Relaxed surfaces of AlN40Ti36 (P-4)

Miller indices refer to the conventional cell with roughly a = 9.4 Å, c = 8.4 Å. A slab's termination, or an adsorbate's site, needn't be the most stable one. Unless it was free, the lattice is the bulk crystal's, which may come from another functional.

A (120) slab (3 Al, 120 N and 108 Ti atoms), relaxed in r2SCAN:
231
Lattice="8.4296 0 0 0 21.0871 0 0 0 25.449" pbc="T T F"
N 1.059 1.014 7.385
N 5.269 1.04 7.401
N 3.175 3.146 7.395
N 7.37 3.121 7.392
N 5.28 5.265 7.432
N 7.306 7.272 7.395
N 1.12 9.612 7.412
N 1.051 13.742 7.437
N 5.262 13.722 7.437
N 3.157 15.813 7.407
N 7.378 15.835 7.384
N 1.05 17.926 7.387
N 5.266 17.919 7.41
N 3.163 20.012 7.415
N 7.374 20.02 7.403
N 1.074 5.121 7.462
Ti 7.429 5.395 7.546
N 3.294 7.372 7.482
N 5.139 9.519 7.492
N 3.143 11.614 7.465
N 7.36 11.758 7.506
Ti 1.057 15.852 7.481
Ti 7.366 17.929 7.485
Ti 3.17 1.012 7.568
Ti 7.366 1.017 7.562
Ti 1.069 3.125 7.551
Ti 5.27 3.175 7.557
Ti 3.119 5.395 7.556
Ti 5.392 7.488 7.597
Ti 3.041 9.415 7.61
Ti 0.995 11.481 7.592
Ti 5.318 11.506 7.589
Ti 3.149 13.699 7.59
Ti 7.379 13.747 7.589
Ti 5.257 15.839 7.574
Ti 3.166 17.926 7.578
Ti 1.061 20.007 7.57
Ti 5.263 20.004 7.581
Al 8.426 8.439 8.399
N 7.375 1.013 9.547
N 1.056 3.163 9.509
N 5.271 3.187 9.528
N 7.382 5.229 9.501
N 3.149 5.302 9.515
Ti 5.334 5.345 9.547
Ti 0.989 5.365 9.507
Ti 3.046 7.444 9.531
Ti 5.382 9.44 9.542
N 5.285 11.582 9.544
N 1.05 15.845 9.454
N 7.377 17.93 9.457
Ti 1.051 1.034 9.57
N 3.163 1.036 9.556
Ti 5.272 1.046 9.579
Ti 3.165 3.143 9.554
Ti 7.378 3.104 9.551
N 1.065 7.346 9.604
N 5.226 7.394 9.565
N 3.201 9.484 9.573
N 7.365 9.526 9.614
Ti 3.097 11.545 9.586
Ti 7.44 11.512 9.554
N 1.047 11.658 9.553
N 3.157 13.702 9.562
Ti 5.271 13.74 9.601
N 7.384 13.734 9.569
Ti 1.056 13.798 9.617
Ti 3.13 15.825 9.615
N 5.281 15.828 9.573
Ti 7.415 15.872 9.604
Ti 1.006 17.879 9.626
N 3.145 17.921 9.573
Ti 5.305 17.901 9.629
N 1.047 20.001 9.565
Ti 3.15 20.02 9.611
N 5.268 20.009 9.567
Ti 7.377 19.992 9.629
Ti 7.373 1.106 11.648
Ti 1.07 3.163 11.581
Ti 5.252 3.179 11.629
N 1.051 5.293 11.649
Ti 3.148 5.306 11.613
Ti 7.38 5.315 11.561
Ti 0.976 7.422 11.625
Ti 5.344 7.39 11.615
Ti 3.094 9.45 11.62
Ti 7.442 9.422 11.636
Ti 1.04 11.5 11.622
Ti 5.296 11.556 11.63
N 7.359 15.762 11.627
N 1.071 17.978 11.627
N 1.052 1.065 11.688
Ti 3.166 1.064 11.664
N 5.273 1.051 11.697
N 3.159 3.185 11.681
N 7.377 3.206 11.664
N 5.265 5.288 11.673
N 3.151 7.377 11.676
N 7.375 7.374 11.748
N 5.276 9.479 11.682
N 3.168 11.593 11.688
N 7.379 11.573 11.676
N 1.053 13.624 11.685
N 5.286 13.714 11.692
Ti 3.104 13.77 11.65
Ti 7.445 13.79 11.699
N 3.216 15.818 11.693
Ti 5.356 15.885 11.703
Ti 3.068 17.863 11.719
N 5.212 17.923 11.695
Ti 1.001 19.984 11.707
N 3.15 20.012 11.704
Ti 5.317 19.976 11.685
N 7.378 20.097 11.7
N 1.053 9.459 11.759
Al 0.001 16.87 12.725
N 1.053 3.194 13.69
N 7.375 5.279 13.701
N 7.378 13.642 13.749
N 3.15 13.728 13.745
Ti 1.001 13.755 13.742
Ti 3.068 15.876 13.73
Ti 5.356 17.854 13.746
Ti 7.445 19.95 13.75
N 3.168 1.059 13.761
Ti 5.296 1.096 13.819
N 7.379 1.079 13.773
Ti 1.04 1.152 13.827
Ti 3.094 3.203 13.829
N 5.276 3.174 13.767
Ti 7.442 3.231 13.813
Ti 0.976 5.23 13.824
N 3.151 5.275 13.773
Ti 5.344 5.262 13.834
Ti 3.148 7.346 13.836
N 1.051 7.36 13.8
N 5.265 7.364 13.776
N 7.377 9.446 13.785
N 3.159 9.467 13.768
Ti 5.252 9.473 13.82
Ti 7.373 11.546 13.801
N 1.052 11.587 13.761
Ti 3.166 11.589 13.785
N 5.273 11.602 13.752
Ti 5.317 13.763 13.764
N 1.071 15.761 13.822
N 5.212 15.817 13.754
N 3.216 17.921 13.756
N 7.359 17.977 13.822
Ti 3.104 19.969 13.799
N 5.286 20.025 13.757
N 1.053 20.115 13.764
Ti 7.38 7.337 13.888
Ti 1.07 9.49 13.868
N 7.365 3.126 15.835
N 1.065 5.306 15.845
Ti 3.15 13.719 15.838
Ti 7.377 13.747 15.82
Ti 5.305 15.839 15.82
Ti 1.006 15.86 15.823
Ti 3.13 17.915 15.834
Ti 7.415 17.867 15.845
Ti 1.056 19.941 15.832
Ti 5.271 19.999 15.848
N 1.047 0.994 15.896
Ti 3.097 1.107 15.863
N 5.285 1.071 15.905
Ti 7.44 1.14 15.895
N 3.201 3.168 15.876
Ti 5.382 3.212 15.907
Ti 3.046 5.208 15.918
N 5.226 5.258 15.884
Ti 0.989 7.287 15.942
Ti 5.334 7.308 15.902
N 3.149 7.35 15.934
N 7.382 7.424 15.948
N 1.056 9.489 15.94
Ti 3.165 9.509 15.895
N 5.271 9.465 15.921
Ti 7.378 9.548 15.898
Ti 1.051 11.618 15.879
N 3.163 11.616 15.893
Ti 5.272 11.606 15.87
N 7.375 11.64 15.902
N 1.047 13.738 15.884
N 5.268 13.731 15.882
N 3.145 15.818 15.876
N 5.281 17.911 15.876
N 3.157 20.038 15.887
N 7.384 20.006 15.88
N 7.377 15.809 15.992
N 1.05 17.895 15.995
Al 8.426 4.213 17.05
Ti 3.041 3.237 17.839
N 7.36 0.894 17.943
Ti 5.318 1.146 17.86
Ti 0.995 1.172 17.857
Ti 5.392 5.165 17.852
Ti 3.119 7.257 17.893
Ti 7.429 7.257 17.903
Ti 1.069 9.528 17.898
Ti 5.27 9.477 17.892
Ti 3.17 11.64 17.881
Ti 7.366 11.635 17.887
Ti 1.061 13.732 17.879
Ti 5.263 13.735 17.868
Ti 3.166 15.814 17.871
Ti 5.257 17.901 17.875
Ti 3.149 20.04 17.859
Ti 7.379 19.992 17.86
N 3.143 1.038 17.984
N 1.12 3.04 18.037
N 5.139 3.134 17.957
N 3.294 5.28 17.967
N 5.28 7.388 18.017
N 1.074 7.532 17.987
N 5.269 11.612 18.048
N 3.163 13.727 18.034
N 7.374 13.72 18.046
N 5.266 15.82 18.039
Ti 7.366 15.81 17.964
Ti 1.057 17.888 17.968
N 3.157 17.926 18.042
N 1.051 19.997 18.012
N 5.262 20.017 18.012
N 7.306 5.38 18.054
N 3.175 9.507 18.054
N 7.37 9.531 18.057
N 1.059 11.638 18.064
N 1.05 15.814 18.062
N 7.378 17.904 18.065

A (001) slab (2 Al, 80 N and 72 Ti atoms), relaxed in r2SCAN:
154
Lattice="9.4304 0 0 0 9.4304 0 0 0 29.5729" pbc="T T F"
N 1.415 0.481 7.247
N 8.015 8.949 7.247
N 4.237 1.408 7.394
N 7.075 2.34 7.405
N 0.455 3.297 7.416
N 3.282 4.244 7.361
N 6.148 5.186 7.361
N 8.975 6.134 7.416
N 2.355 7.09 7.405
N 5.194 8.022 7.394
Ti 8.971 1.336 7.544
Ti 5.14 3.276 7.524
Ti 4.291 6.154 7.524
Ti 0.46 8.094 7.544
Ti 6.181 0.438 7.563
Ti 2.285 2.319 7.554
Ti 8.01 4.192 7.551
Ti 1.42 5.238 7.551
Ti 7.145 7.112 7.554
Ti 3.25 8.993 7.563
N 8.94 1.451 9.438
N 0.491 7.98 9.438
N 6.077 0.489 9.504
Ti 4.144 1.433 9.543
N 2.344 2.412 9.505
N 5.171 3.26 9.511
N 8.025 4.215 9.51
Ti 3.341 4.296 9.525
Ti 6.09 5.135 9.525
N 1.406 5.215 9.51
N 4.26 6.171 9.511
N 7.087 7.018 9.505
Ti 5.286 7.998 9.543
N 3.354 8.942 9.504
Ti 7.066 2.297 9.579
Ti 0.486 3.238 9.596
Ti 8.945 6.192 9.596
Ti 2.364 7.133 9.579
Al 0 0 10.573
N 1.479 0.499 11.639
Ti 6.204 0.479 11.562
N 4.219 1.405 11.633
Ti 2.272 2.348 11.573
N 7.006 2.349 11.636
Ti 5.131 3.318 11.612
N 0.496 3.364 11.634
Ti 8.011 4.136 11.617
N 3.265 4.261 11.637
N 6.166 5.17 11.637
Ti 1.419 5.294 11.617
Ti 4.3 6.113 11.612
N 8.935 6.066 11.634
N 2.424 7.081 11.636
Ti 7.158 7.083 11.573
N 5.211 8.026 11.633
N 7.952 8.931 11.639
Ti 3.227 8.951 11.562
Ti 1.335 0.45 13.641
Ti 8.096 8.98 13.641
N 6.139 0.463 13.718
Ti 4.212 1.413 13.721
Ti 7.097 2.302 13.685
N 2.338 2.351 13.722
Ti 0.441 3.249 13.679
N 5.18 3.286 13.718
N 8.024 4.231 13.731
N 1.406 5.2 13.731
N 4.25 6.145 13.718
Ti 8.989 6.182 13.679
Ti 2.334 7.128 13.685
N 7.093 7.08 13.722
Ti 5.219 8.018 13.721
N 3.291 8.967 13.718
N 8.959 1.409 13.793
Ti 3.289 4.267 13.752
Ti 6.141 5.163 13.752
N 0.472 8.021 13.793
N 1.409 0.472 15.78
N 4.231 1.406 15.842
Ti 5.163 3.289 15.821
Ti 4.267 6.141 15.821
N 5.2 8.024 15.842
N 8.021 8.959 15.78
Ti 6.182 0.441 15.894
Ti 8.98 1.335 15.932
Ti 2.302 2.334 15.888
N 7.08 2.338 15.851
N 0.463 3.291 15.855
Ti 8.018 4.212 15.852
N 3.286 4.25 15.854
Ti 1.413 5.219 15.852
N 6.145 5.18 15.854
N 8.967 6.139 15.855
N 2.351 7.093 15.851
Ti 7.128 7.097 15.888
Ti 0.45 8.096 15.932
Ti 3.249 8.989 15.894
N 6.066 0.496 17.939
N 8.931 1.479 17.934
N 2.349 2.424 17.936
N 5.17 3.265 17.936
N 8.026 4.219 17.939
N 1.405 5.211 17.939
N 4.261 6.166 17.936
N 7.081 7.006 17.936
N 0.499 7.952 17.934
N 3.364 8.935 17.939
Ti 4.136 1.419 17.956
Ti 7.083 2.272 18
Ti 0.479 3.227 18.011
Ti 3.318 4.3 17.961
Ti 6.113 5.131 17.961
Ti 8.951 6.204 18.011
Ti 2.348 7.158 18
Ti 5.294 8.011 17.956
Al 0 0 19
Ti 6.192 0.486 19.977
Ti 2.297 2.364 19.994
Ti 5.135 3.341 20.047
Ti 7.998 4.144 20.03
Ti 1.433 5.286 20.03
Ti 4.296 6.09 20.047
Ti 7.133 7.066 19.994
Ti 3.238 8.945 19.977
N 1.451 0.491 20.135
N 4.215 1.406 20.063
N 7.018 2.344 20.068
N 0.489 3.354 20.069
N 3.26 4.26 20.062
N 6.171 5.171 20.062
N 8.942 6.077 20.069
N 2.412 7.087 20.068
N 5.215 8.025 20.063
N 7.98 8.94 20.135
Ti 1.336 0.46 22.029
Ti 4.192 1.42 22.022
Ti 7.112 2.285 22.019
Ti 0.438 3.25 22.01
Ti 3.276 4.291 22.049
Ti 6.154 5.14 22.049
Ti 8.993 6.181 22.01
Ti 2.319 7.145 22.019
Ti 5.238 8.01 22.022
Ti 8.094 8.971 22.029
N 6.134 0.455 22.157
N 2.34 2.355 22.168
N 5.186 3.282 22.212
N 8.022 4.237 22.179
N 1.408 5.194 22.179
N 4.244 6.148 22.212
N 7.09 7.075 22.168
N 3.297 8.975 22.157
N 8.949 1.415 22.326
N 0.481 8.015 22.326

A (110) slab (2 Al, 80 N and 72 Ti atoms), relaxed in r2SCAN:
154
Lattice="8.4296 0 0 0 13.3366 0 0 0 29.3448" pbc="T T F"
N 5.253 11.548 7.388
N 1.053 11.568 7.398
Ti 3.14 11.633 7.561
Ti 7.383 11.654 7.563
N 7.375 0.203 7.885
N 3.151 0.143 8.041
Ti 5.32 0.132 8.182
Ti 1.002 0.178 8.162
N 1.065 2.166 8.523
N 5.271 2.096 8.694
Ti 7.426 2.011 8.827
Ti 3.101 2.026 8.862
N 7.376 10.71 9.213
N 3.139 10.797 9.272
Ti 5.331 10.904 9.329
N 3.169 4.015 9.374
N 7.376 4.012 9.374
Ti 0.99 10.929 9.366
Ti 1.042 3.942 9.506
Ti 5.294 3.955 9.511
N 1.054 5.966 9.947
N 1.047 12.751 9.94
N 5.272 5.99 9.965
N 5.255 12.737 10.004
Ti 3.16 5.942 10.148
Ti 7.387 5.953 10.14
Ti 3.119 12.777 10.136
N 7.372 1.426 10.627
N 3.165 7.963 10.623
N 7.377 7.958 10.601
N 3.191 1.384 10.702
Ti 1.057 7.851 10.737
Ti 5.265 7.886 10.747
Ti 5.336 1.301 10.78
Ti 7.424 9.983 11.116
N 1.053 9.904 11.16
Ti 3.102 10.003 11.157
N 5.274 9.995 11.248
Al 8.403 0.028 11.385
Ti 3.122 3.295 11.408
N 5.285 3.333 11.375
Ti 7.417 3.301 11.436
N 1.047 3.387 11.381
Ti 5.354 12.062 11.947
N 3.158 5.338 12.036
N 7.379 5.346 12.035
N 7.362 11.917 12
N 3.209 11.989 11.992
Ti 5.262 5.34 12.065
Ti 1.058 5.378 12.067
Ti 3.065 0.632 12.621
N 1.071 0.698 12.749
N 5.22 0.658 12.693
N 1.053 7.387 12.668
Ti 3.173 7.38 12.698
N 5.272 7.363 12.676
Ti 7.372 7.385 12.652
Ti 1.045 9.424 13.237
Ti 0.988 2.619 13.287
Ti 5.324 2.625 13.325
N 3.163 9.357 13.3
Ti 5.291 9.393 13.253
N 7.386 9.368 13.276
N 3.145 2.655 13.37
N 7.376 2.729 13.389
Ti 3.12 11.352 13.878
Ti 7.437 11.39 13.861
N 1.045 4.684 14.045
Ti 3.138 4.708 14.022
N 5.27 4.676 14.042
N 5.29 11.323 13.989
Ti 7.39 4.757 14.082
N 1.054 11.286 14.078
N 7.381 6.737 14.644
Ti 1.003 13.265 14.633
N 3.148 13.308 14.64
Ti 5.316 13.289 14.618
Ti 1.003 6.74 14.711
N 3.148 6.697 14.705
Ti 5.316 6.716 14.727
N 7.381 13.267 14.701
Ti 7.39 1.911 15.263
N 1.045 1.984 15.3
Ti 3.138 1.96 15.323
N 5.27 1.992 15.303
N 1.054 8.719 15.267
N 5.29 8.682 15.356
Ti 7.437 8.615 15.484
Ti 3.12 8.653 15.467
N 7.376 3.94 15.956
N 3.145 4.013 15.975
Ti 5.324 4.043 16.02
N 3.163 10.648 16.045
Ti 0.988 4.049 16.058
Ti 1.045 10.581 16.108
Ti 5.291 10.612 16.092
N 7.386 10.637 16.068
N 1.071 5.97 16.596
Ti 3.173 12.625 16.646
Ti 3.065 6.036 16.724
N 5.22 6.01 16.651
N 1.053 12.618 16.677
N 5.272 12.642 16.669
Ti 7.372 12.62 16.693
Ti 1.058 1.29 17.278
N 3.158 1.33 17.309
Ti 5.262 1.328 17.28
N 7.379 1.322 17.309
N 7.362 8.088 17.345
Ti 5.354 7.943 17.398
N 3.209 8.016 17.353
Ti 3.122 3.373 17.936
Ti 7.417 3.367 17.909
N 1.047 3.281 17.964
N 5.285 3.335 17.969
Al 8.403 6.641 17.959
N 5.274 10.01 18.097
Ti 3.102 10.002 18.188
Ti 7.424 10.022 18.229
N 1.053 10.101 18.184
N 3.191 5.285 18.643
Ti 5.336 5.367 18.565
Ti 5.265 12.119 18.598
Ti 1.057 12.154 18.608
N 7.372 5.242 18.718
N 3.165 12.042 18.722
N 7.377 12.047 18.743
Ti 3.16 0.726 19.196
Ti 7.387 0.715 19.205
Ti 3.119 7.228 19.208
N 5.255 7.268 19.341
N 1.054 0.702 19.398
N 5.272 0.678 19.38
N 1.047 7.254 19.405
Ti 1.042 2.726 19.839
Ti 5.294 2.713 19.834
N 3.169 2.653 19.971
N 7.376 2.656 19.97
Ti 0.99 9.076 19.979
Ti 5.331 9.101 20.016
N 3.139 9.208 20.073
N 7.376 9.295 20.132
Ti 3.101 4.642 20.482
Ti 7.426 4.658 20.518
N 5.271 4.572 20.65
N 1.065 4.502 20.822
Ti 1.002 6.491 21.183
Ti 5.32 6.537 21.163
N 3.151 6.526 21.304
N 7.375 6.465 21.46
Ti 3.14 8.372 21.784
Ti 7.383 8.351 21.782
N 1.053 8.437 21.947
N 5.253 8.457 21.957

A (210) slab (3 Al, 120 N and 108 Ti atoms), relaxed in r2SCAN:
231
Lattice="8.4296 0 0 0 21.0871 0 0 0 31.9659" pbc="T T F"
N 1.053 16.38 7.482
N 5.262 16.365 7.475
Ti 3.147 16.394 7.662
Ti 7.376 16.393 7.683
N 7.374 18.098 8.561
N 3.152 18.016 8.677
Ti 0.998 17.992 8.799
Ti 5.329 17.954 8.812
N 7.377 14.974 8.964
N 3.15 15.066 9.044
Ti 1.01 15.137 9.168
Ti 5.316 15.158 9.172
N 1.061 19.789 9.762
N 5.274 19.679 9.906
N 3.146 9.049 9.974
N 7.385 9.055 9.973
Ti 3.094 19.561 10.038
Ti 7.429 19.551 10
Ti 1.048 9.084 10.156
Ti 5.265 9.082 10.154
N 1.048 16.731 10.258
N 5.259 16.715 10.337
Ti 3.118 16.742 10.441
N 1.063 13.703 10.565
N 5.277 13.795 10.686
Ti 3.102 13.946 10.748
Ti 7.437 13.937 10.719
N 1.05 10.718 11.129
N 5.269 10.761 11.1
N 3.167 0.199 11.154
N 7.376 0.193 11.161
Ti 7.355 10.721 11.176
Ti 1.038 0.088 11.263
Ti 5.299 0.1 11.267
Ti 3.177 10.677 11.252
N 7.376 18.446 11.537
N 1.047 7.839 11.618
N 5.267 7.818 11.598
Ti 5.332 18.279 11.633
N 3.186 18.391 11.601
Ti 3.149 7.905 11.734
Ti 7.375 7.917 11.755
Al 8.428 16.904 11.826
N 3.193 15.412 11.998
N 7.37 15.354 11.982
Ti 5.34 15.517 12.019
Ti 1.041 12.549 12.192
Ti 5.288 12.499 12.215
N 1.053 1.874 12.318
N 5.274 1.885 12.344
N 3.159 12.489 12.339
N 7.386 12.495 12.334
Ti 3.153 1.782 12.504
Ti 7.39 1.795 12.502
N 7.379 9.576 12.816
N 5.288 20.023 12.847
N 3.146 9.512 12.895
Ti 5.28 9.564 12.939
Ti 7.419 19.947 12.889
Ti 3.123 19.972 12.861
N 1.046 20.059 12.866
Ti 1.03 9.608 12.976
N 7.372 6.493 13.131
N 3.149 6.594 13.247
Ti 3.072 17.071 13.196
Ti 5.332 6.728 13.325
N 1.077 17.093 13.332
N 5.229 17.086 13.287
Ti 0.983 6.721 13.367
N 3.166 3.542 13.604
N 7.375 3.524 13.585
Ti 3.1 14.14 13.62
N 5.284 14.117 13.644
Ti 7.446 14.15 13.631
Ti 1.058 3.395 13.675
Ti 5.265 3.421 13.692
N 1.055 14.05 13.713
Ti 1.064 0.642 14.143
N 3.158 0.612 14.105
Ti 5.257 0.624 14.138
N 7.379 0.624 14.103
N 5.279 11.22 14.116
Ti 7.44 11.161 14.148
N 1.053 11.266 14.054
Ti 3.11 11.161 14.161
Ti 0.995 18.755 14.448
N 1.046 8.218 14.478
N 5.24 8.235 14.534
Ti 5.319 18.728 14.473
N 3.147 18.75 14.533
Ti 3.095 8.297 14.608
N 7.377 18.813 14.574
N 1.051 5.199 14.729
Ti 7.421 5.309 14.745
Ti 3.113 5.306 14.759
N 5.281 5.274 14.838
Ti 0.995 15.793 14.869
N 3.147 15.807 14.897
Ti 5.323 15.805 14.897
N 7.378 15.757 14.938
Ti 3.172 2.322 15.38
N 5.272 2.329 15.366
N 1.052 2.352 15.36
Ti 7.371 2.362 15.361
Ti 1.056 12.77 15.398
Ti 5.277 12.824 15.385
N 7.382 12.845 15.403
N 3.164 12.852 15.386
N 3.23 9.942 15.822
Ti 5.371 9.859 15.802
N 7.345 10.029 15.802
N 5.268 20.442 15.8
N 1.045 20.455 15.814
Ti 3.134 20.483 15.791
Ti 7.392 20.509 15.879
Al 8.346 8.435 15.983
N 3.23 6.927 16.144
Ti 7.392 17.448 16.087
N 7.345 6.84 16.164
Ti 5.371 7.01 16.164
N 1.045 17.502 16.152
Ti 3.134 17.473 16.175
N 5.268 17.515 16.166
N 3.164 4.018 16.58
Ti 5.277 4.046 16.581
N 7.382 4.025 16.563
Ti 1.056 4.1 16.568
N 1.052 14.517 16.606
Ti 3.172 14.548 16.586
N 5.272 14.541 16.6
Ti 7.371 14.508 16.605
N 7.378 1.113 17.028
Ti 0.995 1.077 17.097
N 3.147 1.063 17.069
Ti 5.323 1.064 17.069
N 5.281 11.595 17.128
Ti 3.113 11.564 17.207
Ti 7.421 11.561 17.221
N 1.051 11.671 17.237
Ti 3.095 8.572 17.358
N 5.24 8.635 17.432
N 7.377 19.144 17.392
N 3.147 19.206 17.433
N 1.046 8.652 17.488
Ti 0.995 19.202 17.518
Ti 5.319 19.229 17.493
Ti 3.11 5.709 17.805
N 5.279 5.65 17.849
Ti 7.44 5.708 17.818
Ti 1.064 16.227 17.823
Ti 5.257 16.245 17.828
N 1.053 5.603 17.912
N 7.379 16.246 17.863
N 3.158 16.257 17.861
Ti 3.1 2.729 18.346
Ti 7.446 2.72 18.335
N 1.055 2.82 18.253
N 5.284 2.752 18.322
Ti 5.265 13.449 18.274
Ti 1.058 13.475 18.291
N 3.166 13.328 18.362
N 7.375 13.346 18.381
Ti 0.983 10.149 18.599
Ti 5.332 10.142 18.641
N 1.077 20.863 18.633
N 3.149 10.276 18.719
N 5.229 20.871 18.679
N 7.372 10.376 18.835
Ti 3.072 20.886 18.77
Ti 1.03 7.261 18.99
Ti 5.28 7.306 19.027
N 7.379 7.294 19.15
N 3.146 7.358 19.071
N 1.046 17.898 19.1
N 5.288 17.934 19.119
Ti 3.123 17.984 19.105
Ti 7.419 18.01 19.077
Ti 3.153 15.088 19.462
Ti 7.39 15.074 19.464
N 3.159 4.38 19.627
N 7.386 4.375 19.632
N 1.053 14.996 19.648
N 5.274 14.985 19.622
Ti 1.041 4.321 19.774
Ti 5.288 4.37 19.751
Ti 5.34 1.353 19.947
N 3.193 1.458 19.968
N 7.37 1.515 19.984
Al 8.428 21.053 20.14
Ti 3.149 8.965 20.232
Ti 7.375 8.953 20.211
N 1.047 9.03 20.348
Ti 5.332 19.678 20.333
N 5.267 9.052 20.367
N 7.376 19.511 20.429
N 3.186 19.565 20.365
Ti 3.177 6.193 20.714
Ti 1.038 16.782 20.703
Ti 5.299 16.769 20.699
Ti 7.355 6.149 20.79
N 1.05 6.151 20.837
N 3.167 16.67 20.812
N 7.376 16.677 20.805
N 5.269 6.109 20.865
Ti 3.102 2.923 21.218
Ti 7.437 2.932 21.247
N 5.277 3.074 21.28
N 1.063 3.167 21.401
Ti 3.118 0.128 21.525
N 5.259 0.155 21.629
N 1.048 0.139 21.708
Ti 1.048 7.785 21.81
Ti 5.265 7.788 21.812
Ti 3.094 18.396 21.928
N 3.146 7.821 21.992
N 7.385 7.814 21.993
Ti 7.429 18.406 21.966
N 5.274 18.278 22.06
N 1.061 18.167 22.204
Ti 1.01 1.733 22.798
Ti 5.316 1.712 22.794
N 3.15 1.803 22.922
N 7.377 1.896 23.002
Ti 0.998 19.965 23.167
Ti 5.329 20.002 23.153
N 3.152 19.941 23.289
N 7.374 19.859 23.405
Ti 3.147 0.476 24.304
Ti 7.376 0.477 24.283
N 1.053 0.49 24.484
N 5.262 0.505 24.491

A (100) slab (2 Al, 80 N and 72 Ti atoms), relaxed in r2SCAN:
154
Lattice="8.4296 0 0 0 9.4304 0 0 0 34.4919" pbc="T T F"
N 7.384 3.145 7.413
N 3.146 3.15 7.411
Ti 1.048 3.104 7.589
Ti 5.266 3.097 7.59
N 5.268 1.331 8.334
N 1.047 1.347 8.355
Ti 3.149 1.349 8.49
Ti 7.374 1.338 8.516
N 7.369 8.848 9.091
N 1.047 4.148 9.178
Ti 7.353 4.126 9.221
N 5.268 4.204 9.177
Ti 3.177 4.065 9.27
N 3.163 8.919 9.261
Ti 1.002 8.958 9.412
Ti 5.325 8.998 9.437
N 1.067 7.075 10.036
N 3.145 2.306 10.224
N 7.377 2.375 10.186
N 5.268 7.129 10.206
Ti 1.023 2.329 10.349
Ti 5.285 2.312 10.292
Ti 3.108 7.228 10.317
Ti 7.432 7.214 10.257
N 7.385 5.224 11.048
Ti 1.045 5.324 10.967
Ti 5.28 5.252 10.957
N 1.054 0.429 11.071
N 3.158 5.219 11.06
N 5.231 0.432 11.164
Ti 3.093 0.502 11.258
Ti 7.438 3.288 12.038
N 1.052 3.386 12.033
N 7.362 7.939 12.022
Ti 3.106 3.27 12.069
N 5.278 3.311 12.076
N 3.206 8.013 12.075
Ti 5.352 8.057 12.155
Al 8.414 9.415 12.569
Ti 5.372 1.327 12.995
N 3.224 1.414 13.044
N 7.355 1.472 13.038
N 1.055 6.05 12.986
Ti 3.085 6.142 12.979
N 5.28 6.121 12.968
Ti 7.451 6.127 12.974
Ti 1.055 4.145 13.939
N 3.166 4.227 13.934
Ti 5.277 4.223 13.913
N 7.382 4.204 13.943
Ti 3.068 8.954 13.899
N 1.074 8.926 14.024
N 5.218 8.952 13.966
Ti 7.436 2.271 14.833
Ti 0.988 7.075 14.805
Ti 3.117 2.301 14.851
N 5.287 2.342 14.89
N 7.377 6.992 14.874
N 3.149 7.068 14.863
Ti 5.332 7.088 14.858
N 1.053 2.357 14.965
Ti 5.326 0.442 15.792
Ti 0.993 0.48 15.765
N 3.148 0.467 15.83
Ti 7.372 5.127 15.816
N 1.052 5.163 15.792
Ti 3.169 5.178 15.82
N 5.271 5.174 15.805
N 7.378 0.509 15.909
N 1.049 8.017 16.74
Ti 3.14 8.013 16.73
Ti 7.387 8.009 16.661
Ti 1.053 3.326 16.835
N 3.159 3.287 16.774
Ti 5.27 3.295 16.807
N 7.38 3.279 16.806
N 5.266 8.019 16.764
N 5.266 1.412 17.728
Ti 1.053 6.105 17.657
N 3.159 6.143 17.718
Ti 5.27 6.136 17.684
N 7.38 6.151 17.686
N 1.049 1.413 17.752
Ti 3.14 1.417 17.761
Ti 7.387 1.421 17.831
N 7.378 8.922 18.583
N 1.052 4.267 18.7
Ti 3.169 4.252 18.672
N 5.271 4.256 18.687
Ti 7.372 4.303 18.676
Ti 0.993 8.95 18.727
N 3.148 8.963 18.662
Ti 5.326 8.988 18.7
N 1.053 7.074 19.527
Ti 5.332 2.342 19.634
N 3.149 2.362 19.629
N 7.377 2.438 19.618
Ti 3.117 7.13 19.641
N 5.287 7.088 19.602
Ti 0.988 2.355 19.687
Ti 7.436 7.159 19.659
N 1.074 0.504 20.468
N 5.218 0.478 20.526
N 7.382 5.226 20.549
Ti 3.068 0.476 20.593
N 3.166 5.204 20.558
Ti 5.277 5.207 20.579
Ti 1.055 5.286 20.553
N 3.224 8.017 21.448
Ti 3.085 3.288 21.513
N 5.28 3.31 21.523
Ti 7.451 3.303 21.518
N 1.055 3.38 21.506
N 7.355 7.958 21.454
Ti 5.372 8.103 21.497
Al 8.414 0.015 21.923
Ti 5.352 1.374 22.337
N 3.206 1.418 22.417
N 5.278 6.119 22.416
Ti 3.106 6.16 22.423
N 7.362 1.491 22.47
N 1.052 6.045 22.459
Ti 7.438 6.142 22.454
Ti 3.093 8.928 23.234
N 5.231 8.998 23.328
N 3.158 4.211 23.432
N 7.385 4.206 23.444
N 1.054 9.001 23.421
Ti 1.045 4.106 23.525
Ti 5.28 4.179 23.535
Ti 1.023 7.102 24.143
Ti 3.108 2.203 24.175
Ti 7.432 2.217 24.235
Ti 5.285 7.118 24.2
N 5.268 2.301 24.285
N 3.145 7.125 24.268
N 7.377 7.056 24.306
N 1.067 2.356 24.456
Ti 5.325 0.433 25.055
Ti 1.002 0.473 25.08
N 3.163 0.511 25.231
Ti 3.177 5.365 25.222
N 5.268 5.226 25.315
N 1.047 5.283 25.314
Ti 7.353 5.305 25.271
N 7.369 0.582 25.401
Ti 3.149 8.082 26.002
Ti 7.374 8.092 25.976
N 1.047 8.084 26.137
N 5.268 8.099 26.158
Ti 1.048 6.326 26.903
Ti 5.266 6.333 26.902
N 3.146 6.28 27.081
N 7.384 6.286 27.079
